Relaxed point defects in CdS2Ba2F2 (P42/nmc)

Each is one defect in a periodic cell, named by the atoms that it adds and removes. Nearby atoms may have rearranged, and its site needn't be the most stable one. Unless it was free, the lattice is the bulk crystal's, which may come from another functional.

O in place of one F atom (Ba32Cd16F31OS32, charge +1), loosely relaxed in r2SCAN:
112
Lattice="8.3355 8.3355 0 -8.3355 8.3355 0 0 0 18.7964" pbc="T T T"
Cd 0.021 8.338 0.003
Cd 4.177 8.323 0.004
S 0.026 2.08 1.543
S -4.043 6.207 1.496
S -0.045 14.576 1.539
S 0.007 6.247 1.562
S 4.188 6.248 1.584
S -4.152 10.419 1.564
S -0.013 10.417 1.57
S 4.208 10.403 1.574
Ba -6.148 8.136 2.742
Ba 2.056 4.205 3.01
Ba -2.036 4.154 3.145
Ba 2.091 8.339 3.089
Ba -2.069 8.357 3.117
Ba 6.287 8.416 3.101
Ba -2.089 12.515 3.137
Ba 2.093 12.465 3.066
F -6.246 6.254 4.619
F -4.256 8.417 4.607
O 0.31 0.31 4.693
F 4.062 4.065 4.676
F -4.165 4.174 4.667
F 2.085 6.242 4.691
F -2.074 6.26 4.73
F 6.339 6.339 4.727
F 0.009 8.339 4.689
F 4.185 8.344 4.663
F -6.956 9.702 4.693
F 2.081 10.42 4.702
F 0.015 12.523 4.685
F -2.066 2.099 4.808
F 0.092 4.089 4.754
F -2.097 10.428 4.763
Ba -4.193 6.286 6.256
Ba 0.014 6.266 6.309
Ba 4.179 6.251 6.268
Ba 0.013 10.434 6.305
Ba 4.131 10.429 6.303
Ba 0.073 14.611 6.315
Ba -4.154 10.388 6.367
Ba -0.159 2.209 6.648
S 2.109 4.166 7.835
S 2.088 8.339 7.834
S -2.088 8.364 7.828
S -2.083 12.514 7.813
S 2.076 12.528 7.839
S -2.184 4.218 7.899
S 6.215 8.34 7.858
S -6.254 8.363 7.857
Cd -6.237 6.268 9.413
Cd -2.107 6.312 9.418
Cd 2.093 6.267 9.399
Cd -6.215 10.431 9.433
Cd -2.059 10.445 9.407
Cd 2.068 10.43 9.396
Cd -2.087 14.579 9.4
Cd 6.142 10.424 9.455
S -0.022 2.094 10.895
S -0.001 6.266 10.927
S 4.168 6.253 10.942
S 0.001 10.428 10.948
S -0.001 14.599 10.935
S -4.174 6.279 10.969
S -4.147 10.43 10.951
S 4.12 10.425 10.986
Ba -2.082 4.18 12.496
Ba 2.082 4.175 12.488
Ba -6.254 8.341 12.499
Ba -2.08 8.344 12.512
Ba 2.078 8.334 12.495
Ba 6.256 8.333 12.5
Ba -2.078 12.513 12.503
Ba 2.077 12.518 12.499
F -2.075 2.087 14.071
F 2.086 2.09 14.074
F -4.168 4.174 14.114
F 0.004 4.168 14.108
F 4.166 4.17 14.11
F -6.25 6.26 14.09
F -2.079 6.254 14.086
F 2.087 6.25 14.075
F -8.333 8.334 14.121
F -4.17 8.337 14.122
F 0.005 8.336 14.121
F 4.168 8.331 14.108
F -2.079 10.427 14.085
F 2.085 10.423 14.071
F 0.003 12.51 14.124
F -2.077 14.591 14.088
Ba 0.011 2.086 15.694
Ba -4.164 6.249 15.705
Ba 0.014 6.249 15.698
Ba 4.167 6.251 15.697
Ba -4.167 10.425 15.694
Ba 0.014 10.422 15.696
Ba 4.169 10.416 15.682
Ba 0.01 14.587 15.711
S -2.067 4.152 17.218
S -2.037 8.343 17.217
S 6.241 8.338 17.228
S -2.077 12.497 17.241
S 2.097 4.167 17.267
S -6.23 8.333 17.306
S 2.099 8.338 17.259
S 2.095 12.49 17.268
Cd -0.014 4.165 18.779
Cd -4.062 8.349 18.751
Cd 8.287 8.343 18.762
Cd 4.208 12.448 18.774
Cd -4.138 12.508 18.792
Cd -0.005 12.478 18.79

O in place of one F atom (Ba64Cd32F63OS64, charge -1), relaxed in r2SCAN:
224
Lattice="16.671 0 0 0 16.671 0 0 0 18.7964" pbc="T T T"
Cd 0 0 0.02
Cd 4.133 0 0.027
Cd 8.335 0 0.006
Cd 12.539 0 0.027
Cd 8.335 4.157 -0.001
Cd 8.335 12.512 -0.001
S 0 2.113 1.508
S 4.178 2.101 1.537
S 12.493 2.101 1.537
S 0 6.263 1.53
S 4.174 6.257 1.534
S 8.335 6.251 1.538
S 12.497 6.257 1.534
S 0 10.408 1.53
S 4.174 10.413 1.534
S 8.335 10.418 1.538
S 12.498 10.413 1.534
S 0 14.557 1.507
S 4.179 14.57 1.537
S 12.493 14.57 1.537
S 8.335 2.083 1.551
S 8.335 14.587 1.551
Ba 6.224 0 3.099
Ba 10.447 -0.001 3.097
Ba 2.092 4.168 3.077
Ba 6.253 4.169 3.088
Ba 10.418 4.169 3.087
Ba 14.578 4.168 3.077
Ba 2.08 8.335 3.087
Ba 6.252 8.335 3.083
Ba 10.419 8.335 3.083
Ba 14.59 8.335 3.087
Ba 2.092 12.504 3.077
Ba 6.253 12.501 3.088
Ba 10.418 12.501 3.087
Ba 14.578 12.504 3.077
Ba 2.005 0 3.198
Ba 14.665 0 3.199
F 0 4.177 4.628
F 0 12.495 4.628
O 0 0 4.664
F 4.185 0 4.727
F 8.337 0 4.661
F 12.483 -0.001 4.727
F 6.258 2.091 4.716
F 10.412 2.091 4.713
F 2.164 2.162 4.717
F 14.505 2.162 4.718
F 4.191 4.193 4.675
F 8.336 4.174 4.676
F 12.479 4.192 4.675
F 2.091 6.259 4.707
F 6.258 6.261 4.712
F 10.413 6.261 4.711
F 14.58 6.258 4.707
F 0 8.334 4.675
F 4.171 8.335 4.668
F 8.335 8.336 4.668
F 12.5 8.335 4.668
F 2.09 10.413 4.705
F 6.258 10.409 4.712
F 10.413 10.41 4.712
F 14.581 10.413 4.705
F 4.191 12.479 4.675
F 8.336 12.496 4.676
F 12.479 12.479 4.675
F 2.164 14.51 4.718
F 14.505 14.51 4.719
F 6.258 14.579 4.715
F 10.412 14.579 4.713
Ba 0 1.986 6.187
Ba 0 14.686 6.188
Ba 4.174 2.095 6.316
Ba 8.336 2.081 6.296
Ba 12.496 2.095 6.316
Ba 0 6.221 6.287
Ba 4.166 6.254 6.299
Ba 8.336 6.254 6.299
Ba 12.505 6.253 6.299
Ba 0 10.45 6.286
Ba 4.166 10.417 6.299
Ba 8.336 10.416 6.3
Ba 12.505 10.417 6.299
Ba 4.174 14.575 6.316
Ba 8.336 14.589 6.296
Ba 12.496 14.575 6.316
S 2.116 0 7.888
S 6.27 0 7.863
S 10.401 0 7.863
S 14.555 0 7.888
S 2.095 4.184 7.859
S 6.263 4.171 7.857
S 10.408 4.171 7.857
S 14.575 4.184 7.859
S 2.078 8.335 7.851
S 6.254 8.335 7.855
S 10.417 8.335 7.855
S 14.593 8.335 7.851
S 2.095 12.487 7.859
S 6.263 12.499 7.857
S 10.408 12.499 7.857
S 14.576 12.487 7.858
Cd 2.066 2.095 9.388
Cd 6.251 2.084 9.407
Cd 10.42 2.084 9.408
Cd 14.604 2.095 9.388
Cd 2.084 6.251 9.4
Cd 6.25 6.25 9.406
Cd 10.421 6.251 9.406
Cd 14.587 6.251 9.4
Cd 2.084 10.42 9.4
Cd 6.25 10.42 9.406
Cd 10.421 10.42 9.406
Cd 14.587 10.42 9.4
Cd 2.066 14.576 9.388
Cd 6.251 14.586 9.407
Cd 10.42 14.586 9.408
Cd 14.604 14.576 9.387
S 0 2.088 10.965
S 4.169 2.089 10.955
S 8.335 2.084 10.96
S 12.502 2.089 10.955
S 0 6.255 10.957
S 4.172 6.255 10.959
S 8.335 6.252 10.957
S 12.499 6.255 10.959
S 0 10.416 10.957
S 4.172 10.415 10.959
S 8.336 10.418 10.957
S 12.5 10.415 10.959
S 0 14.582 10.965
S 4.169 14.581 10.954
S 8.335 14.586 10.96
S 12.502 14.581 10.954
Ba 2.084 -0.001 12.491
Ba 6.247 0 12.501
Ba 10.425 0 12.501
Ba 14.587 0 12.491
Ba 2.085 4.164 12.497
Ba 6.249 4.163 12.503
Ba 10.422 4.163 12.503
Ba 14.587 4.164 12.497
Ba 2.083 8.335 12.493
Ba 6.251 8.335 12.501
Ba 10.42 8.335 12.501
Ba 14.588 8.335 12.493
Ba 2.085 12.506 12.497
Ba 6.25 12.507 12.504
Ba 10.422 12.507 12.504
Ba 14.587 12.506 12.497
F 0 0 14.119
F 4.166 0 14.124
F 8.336 -0.001 14.122
F 12.506 0 14.124
F 2.084 2.08 14.085
F 6.251 2.08 14.092
F 10.42 2.08 14.092
F 14.587 2.08 14.085
F 0 4.164 14.122
F 4.167 4.163 14.127
F 8.336 4.162 14.127
F 12.503 4.163 14.127
F 6.252 6.249 14.085
F 10.419 6.25 14.085
F 2.085 6.251 14.079
F 14.586 6.251 14.079
F 0 8.335 14.119
F 4.167 8.335 14.124
F 8.336 8.335 14.126
F 12.504 8.335 14.124
F 2.085 10.419 14.079
F 6.252 10.42 14.085
F 10.419 10.42 14.085
F 14.586 10.419 14.079
F 0 12.505 14.122
F 4.168 12.506 14.127
F 8.336 12.508 14.128
F 12.504 12.506 14.128
F 2.084 14.59 14.085
F 6.251 14.59 14.092
F 10.42 14.59 14.092
F 14.587 14.59 14.085
Ba 0 2.079 15.71
Ba 4.165 2.078 15.714
Ba 8.336 2.076 15.714
Ba 12.506 2.079 15.714
Ba 4.166 6.249 15.706
Ba 8.336 6.248 15.708
Ba 12.505 6.249 15.706
Ba 0 6.25 15.699
Ba 0 10.42 15.7
Ba 4.166 10.42 15.706
Ba 8.336 10.422 15.709
Ba 12.505 10.42 15.706
Ba 0 14.591 15.71
Ba 4.165 14.592 15.714
Ba 8.336 14.594 15.714
Ba 12.506 14.592 15.714
S 2.081 0 17.24
S 14.59 0 17.24
S 2.09 4.18 17.233
S 6.258 4.17 17.24
S 10.413 4.17 17.241
S 14.581 4.18 17.233
S 2.085 8.335 17.235
S 6.254 8.335 17.241
S 10.417 8.335 17.241
S 14.586 8.335 17.235
S 2.09 12.491 17.233
S 6.258 12.501 17.24
S 10.413 12.5 17.241
S 14.581 12.49 17.233
S 6.244 0 17.264
S 10.427 0 17.264
Cd 0 4.177 18.782
Cd 4.174 4.163 18.789
Cd 12.498 4.163 18.789
Cd 0 8.335 18.783
Cd 4.167 8.335 18.786
Cd 8.335 8.334 18.79
Cd 12.504 8.335 18.786
Cd 0 12.494 18.782
Cd 4.174 12.507 18.789
Cd 12.498 12.506 18.789
